Relaxed crystal structures

CdSi2As2 (I41/amd), relaxed in r2SCAN:
{"group": "I4_1/amd", "origin": 1, "cell": {"a": 3.955, "c": 29.838}, "sites": [["Cd", "4a", 0, 0, 0], ["As", "8e", 0, 0, 0.1924], ["Si", "8e", 0, 0, 0.3968]]}

CuCdSi3As5 (P1), relaxed in r2SCAN:
{"group": "P1", "cell": {"a": 6.898, "b": 6.771, "c": 5.632, "alpha": 65.57, "beta": 65.88, "gamma": 79.23}, "sites": [["Cd", "1a", 0, 0, 0], ["Cu", "1a", 0.2006, 0.5852, 0.6189], ["Si", "1a", 0.3964, 0.1989, 0.2066], ["Si", "1a", 0.589, 0.7907, 0.8422], ["Si", "1a", 0.7897, 0.4032, 0.4121], ["As", "1a", 0.3077, 0.8877, 0.1896], ["As", "1a", 0.4916, 0.5015, 0.7654], ["As", "1a", 0.6738, 0.0972, 0.3973], ["As", "1a", 0.8925, 0.6703, 0.9566], ["As", "1a", 0.1013, 0.3223, 0.5154]]}

AgCdSi3As5 (P1), relaxed in r2SCAN:
{"group": "P1", "cell": {"a": 7.059, "b": 6.815, "c": 5.752, "alpha": 65.14, "beta": 65.89, "gamma": 78.45}, "sites": [["Cd", "1a", 0, 0, 0], ["Ag", "1a", 0.2001, 0.5705, 0.6255], ["Si", "1a", 0.4007, 0.1871, 0.2025], ["Si", "1a", 0.5957, 0.7849, 0.8383], ["Si", "1a", 0.787, 0.3882, 0.4144], ["As", "1a", 0.3149, 0.8917, 0.1621], ["As", "1a", 0.5116, 0.488, 0.7732], ["As", "1a", 0.6738, 0.0869, 0.3948], ["As", "1a", 0.8798, 0.6686, 0.9801], ["As", "1a", 0.0975, 0.2972, 0.5026]]}

AuCdSi3As5 (P1), relaxed in r2SCAN:
{"group": "P1", "cell": {"a": 7.021, "b": 6.829, "c": 5.727, "alpha": 65.43, "beta": 65.88, "gamma": 78.87}, "sites": [["Cd", "1a", 0, 0, 0], ["Au", "1a", 0.2025, 0.571, 0.6239], ["Si", "1a", 0.4007, 0.1883, 0.2023], ["Si", "1a", 0.5954, 0.7854, 0.8367], ["Si", "1a", 0.7884, 0.3903, 0.4114], ["As", "1a", 0.3138, 0.8901, 0.1652], ["As", "1a", 0.5086, 0.4895, 0.7702], ["As", "1a", 0.6739, 0.0883, 0.3943], ["As", "1a", 0.8835, 0.6696, 0.9737], ["As", "1a", 0.0986, 0.2992, 0.5056]]}

AgZnSi3As5 (P1), relaxed in r2SCAN:
{"group": "P1", "cell": {"a": 6.905, "b": 6.778, "c": 5.641, "alpha": 65.42, "beta": 65.86, "gamma": 79.15}, "sites": [["Zn", "1a", 0, 0, 0], ["Ag", "1a", 0.2014, 0.5846, 0.6112], ["Si", "1a", 0.4012, 0.1866, 0.2062], ["Si", "1a", 0.6037, 0.7923, 0.8308], ["Si", "1a", 0.7936, 0.3913, 0.4149], ["As", "1a", 0.3055, 0.9043, 0.1422], ["As", "1a", 0.5126, 0.4921, 0.7742], ["As", "1a", 0.6935, 0.0889, 0.3728], ["As", "1a", 0.8894, 0.6869, 0.9834], ["As", "1a", 0.0968, 0.2834, 0.5322]]}

Cd2GeSi3As4 (P1), relaxed in r2SCAN:
{"group": "P1", "cell": {"a": 7.084, "b": 6.895, "c": 5.782, "alpha": 65.23, "beta": 66.03, "gamma": 78.76}, "sites": [["Cd", "1a", 0, 0, 0], ["Cd", "1a", 0.2065, 0.572, 0.6117], ["Si", "1a", 0.4128, 0.1951, 0.1921], ["Si", "1a", 0.5981, 0.7886, 0.827], ["Si", "1a", 0.7895, 0.3928, 0.4103], ["As", "1a", 0.3233, 0.9057, 0.1443], ["Ge", "1a", 0.5182, 0.4921, 0.7652], ["As", "1a", 0.6811, 0.0907, 0.39], ["As", "1a", 0.8804, 0.6745, 0.9751], ["As", "1a", 0.1004, 0.2876, 0.498]]}

CdSi2As2 (P1), relaxed in r2SCAN:
{"group": "P1", "cell": {"a": 7.067, "b": 6.857, "c": 5.759, "alpha": 65.29, "beta": 65.87, "gamma": 78.84}, "sites": [["Cd", "1a", 0, 0, 0], ["Cd", "1a", 0.2141, 0.5679, 0.6212], ["Si", "1a", 0.4125, 0.1965, 0.1899], ["Si", "1a", 0.5961, 0.7849, 0.8283], ["Si", "1a", 0.7867, 0.3929, 0.4154], ["As", "1a", 0.3214, 0.9028, 0.1485], ["Si", "1a", 0.5221, 0.4888, 0.7693], ["As", "1a", 0.6792, 0.0903, 0.3918], ["As", "1a", 0.8787, 0.6729, 0.9767], ["As", "1a", 0.1005, 0.2909, 0.4978]]}
